Relaxed structures from a DFT study of these cases:
- bis(ethylcyclopentadienyl)ruthenium adsorbed on a full inhibitor layer of pivalic acid (bound by tBuCOOH + OH* → C5H9O2* + H2O; 0.7 per nm²) on methylated amorphous SiO2 (a model of SiOCH), with 2.8 Si-CH3 and 1.4 OH per nm²
- the reaction O-H* + Ru(EtCp)2 → O-Ru(EtCp)* + EtCpH (Ru(EtCp)2 = bis(ethylcyclopentadienyl)ruthenium) at a full inhibitor layer of pivalic acid (bound by tBuCOOH + OH* → C5H9O2* + H2O; 0.7 per nm²) on methylated amorphous SiO2 (a model of SiOCH), with 2.8 Si-CH3 and 1.4 OH per nm²
- the reaction [C5H9O2]* + Ru(EtCp)2 → EtCp* + [C5H9O2]Ru(EtCp) (Ru(EtCp)2 = bis(ethylcyclopentadienyl)ruthenium) at a full inhibitor layer of pivalic acid (bound by tBuCOOH + OH* → C5H9O2* + H2O; 0.7 per nm²) on methylated amorphous SiO2 (a model of SiOCH), with 2.8 Si-CH3 and 1.4 OH per nm²

They can include metastable forms and reference structures, such as a clean host or a free molecule. Learned potentials proposed many of the starting structures, and made any amorphous part.

A slab (C11H28O55Si29), relaxed in r2SCAN+rVV10 with the first 34 atoms held:
123
Lattice="12.0481 0 0 -0.1842 12.0409 0 0 0 30" pbc="T T F"
H 6.495 8.504 6
H 1.397 2.37 6.221
H 5.891 4.253 6.189
H 11.44 11.547 6.235
O 0.269 11.591 6.618
O 0.771 2.226 6.933
O 8.161 3.645 7.092
H 10.633 4.226 7.212
Si 6.606 3.958 7.436
Si 6.571 8.685 7.449
Si 0.771 0.764 7.654
O 7.192 10.182 7.744
H 2.94 4.14 7.884
Si 9.444 3.98 8.027
O 5.941 2.668 8.148
O 7.549 7.546 8.092
O 5.076 8.57 8.086
O 2.237 0.405 8.21
O 6.488 5.182 8.481
O 9.145 0.083 8.704
O 11.695 0.874 8.784
O 9.067 5.368 8.81
O 3.884 10.753 8.875
O 9.703 2.679 8.951
Si 7.654 6.183 8.968
Si 7.948 10.878 9.001
Si 3.326 0.06 9.346
Si 10.2 1.178 9.301
Si 4.285 9.267 9.312
O 8.806 9.659 9.647
O 2.968 8.441 9.835
O 6.863 11.426 10.101
O 5.329 9.28 10.562
O 2.308 11.819 10.685
Si 3.011 4.3 9.332
O 3.015 5.895 9.464
O 4.475 1.162 9.665
Si 5.367 2.516 9.668
O 4.376 3.74 9.993
O 1.791 3.617 10.159
O 7.309 6.471 10.514
Si 2.853 7.022 10.579
O 6.551 2.643 10.79
O 10.328 1.089 10.911
Si 9.207 9.487 11.21
O 1.414 6.788 11.293
O 10.686 10.045 11.457
O 11.738 3.235 11.587
O 4.143 7.027 11.577
Si 1.308 3.32 11.679
O 9.026 7.974 11.723
Si 7.091 11.465 11.714
O 9.055 3.138 11.914
Si 7.68 7.097 11.949
Si 4.973 8.397 11.916
Si 10.479 2.306 11.972
Si 7.575 2.418 12.031
Si 2.02 0.3 12.13
O 7.918 0.851 12.053
O 8.183 10.358 12.097
O 2.002 1.936 12.207
O 0.324 11.856 12.342
O 6.415 7.97 12.517
O 1.686 4.579 12.661
O 5.863 11.254 12.742
Si 1.155 6.127 12.759
Si 11.435 10.622 12.765
O 3.975 9.233 12.869
O 7.999 5.96 13.025
O 2.766 11.613 13.238
O 0.283 9.371 13.256
O 11.69 6.141 13.352
O 10.78 1.798 13.476
O 7.024 2.773 13.513
O 1.921 7.18 13.75
H 9.206 3.896 13.76
Si 3.358 10.274 13.949
O 10.394 11.237 13.862
Si 1.124 8.497 14.333
Si 5.952 11.253 14.408
Si 10.273 0.672 14.541
H 1.251 1.479 14.539
O 9.133 4.282 14.643
Si 8.482 5.781 14.573
H 7.063 9.137 14.713
H 8.273 10.407 14.737
O 8.706 1.009 14.766
O 6.168 0.742 14.911
Si 7.323 1.879 14.882
Si 11.281 6.515 14.925
O 9.688 6.826 14.938
O 2.251 9.517 14.873
O 4.528 10.699 14.951
C 7.268 10.151 15.061
H 3.584 1.805 15.298
H 6.196 5.527 15.41
O 0.031 7.897 15.361
H 1.772 0.146 15.538
C 1.524 1.214 15.567
C 7.08 6.086 15.717
H 6.828 7.149 15.699
H 11.385 4.223 15.809
H 2.548 3.085 15.943
C 2.752 2.013 15.974
H 0.858 5.096 16.048
C 11.817 5.187 16.069
C 11.099 0.636 16.23
H 7.23 10.151 16.153
C 0.33 1.401 16.433
H 6.291 3.447 16.441
H 11.117 11.6 16.355
C 7.164 2.795 16.462
H 8.046 3.377 16.71
H 7.322 5.822 16.747
H 3.07 1.756 16.986
H 11.53 5.423 17.097
H 6.997 2.055 17.249
C 10.221 1.118 17.343
H 9.218 0.758 17.516
C 0.176 2.206 17.509
H 0.927 2.878 17.902
C 10.893 2.037 18.064
H 10.516 2.559 18.933

A molecule (C12H18O2Ru), relaxed in r2SCAN+rVV10:
33
C12H18O2Ru
C 1.985 -0.618 -2.956
C 0.527 -0.608 -2.509
C 0.031 -2.044 -2.292
C -0.346 0.082 -3.564
C 0.399 0.148 -1.187
O -0.856 0.233 -0.746
O 1.342 0.618 -0.587
H 2.078 -1.162 -3.899
H 2.619 -1.099 -2.211
H 2.357 0.396 -3.1
H 0.124 -2.609 -3.223
H 0.626 -2.552 -1.529
H -1.013 -2.055 -1.981
H -1.394 0.086 -3.264
H -0.028 1.115 -3.721
H -0.258 -0.447 -4.516
Ru -1.567 0.863 0.945
C -1.587 0.399 2.999
C -0.301 0.917 2.592
C 1.024 0.236 2.673
C 0.959 -1.267 2.43
C -0.538 2.247 2.091
C -1.944 2.527 2.201
C -2.581 1.397 2.782
H -1.772 -0.595 3.378
H 1.685 0.695 1.937
H 1.451 0.434 3.665
H 0.533 -1.472 1.446
H 0.349 -1.775 3.179
H 1.957 -1.703 2.465
H 0.215 2.899 1.674
H -2.437 3.429 1.87
H -3.64 1.285 2.956

A molecule (C12H18O2Ru), relaxed in r2SCAN+rVV10:
33
C12H18O2Ru
C 0.176 1.135 -3.162
C -0.803 0.058 -2.664
C -0.425 -1.306 -3.232
C -2.232 0.438 -3.067
C -0.712 0.054 -1.154
O -1.112 1.065 -0.487
O -0.216 -0.932 -0.517
H 0.133 1.186 -4.252
H 1.201 0.898 -2.872
H -0.085 2.112 -2.755
H -0.488 -1.277 -4.322
H 0.59 -1.584 -2.95
H -1.096 -2.084 -2.868
H -2.949 -0.307 -2.718
H -2.509 1.405 -2.649
H -2.3 0.492 -4.156
Ru -0.632 0.062 1.329
C 0.041 -1.001 3.04
C 0.802 0.199 2.833
C 2.271 0.306 2.588
C 2.861 -0.893 1.856
C -0.117 1.316 2.927
C -1.425 0.808 3.148
C -1.327 -0.628 3.188
H 0.421 -2.01 3.008
H 2.458 1.222 2.02
H 2.775 0.438 3.554
H 2.34 -1.061 0.912
H 2.777 -1.803 2.452
H 3.919 -0.734 1.645
H 0.152 2.355 2.801
H -2.333 1.385 3.228
H -2.157 -1.311 3.296

A molecule (C12H18O2Ru), relaxed in r2SCAN+rVV10:
33
C12H18O2Ru
C 0.889 -0.885 -2.974
C -0.404 -0.087 -2.745
C -1.613 -0.947 -3.132
C -0.382 1.207 -3.552
C -0.484 0.208 -1.263
O -0.612 -0.751 -0.429
O -0.403 1.394 -0.811
H 0.975 -1.137 -4.033
H 0.883 -1.807 -2.394
H 1.766 -0.3 -2.691
H -1.55 -1.207 -4.191
H -1.64 -1.865 -2.546
H -2.548 -0.406 -2.971
H -1.285 1.794 -3.382
H 0.473 1.827 -3.28
H -0.317 0.972 -4.616
Ru -0.649 0.646 1.178
C -0.745 -0.263 3.093
C 0.52 0.382 2.879
C 1.87 -0.256 2.879
C 1.869 -1.697 2.38
C 0.259 1.793 2.681
C -1.145 2.005 2.73
C -1.764 0.725 2.957
H -0.905 -1.318 3.25
H 2.537 0.354 2.263
H 2.274 -0.215 3.899
H 1.289 -2.345 3.039
H 2.884 -2.092 2.34
H 1.432 -1.756 1.382
H 1.011 2.543 2.481
H -1.658 2.942 2.582
H -2.828 0.542 2.999
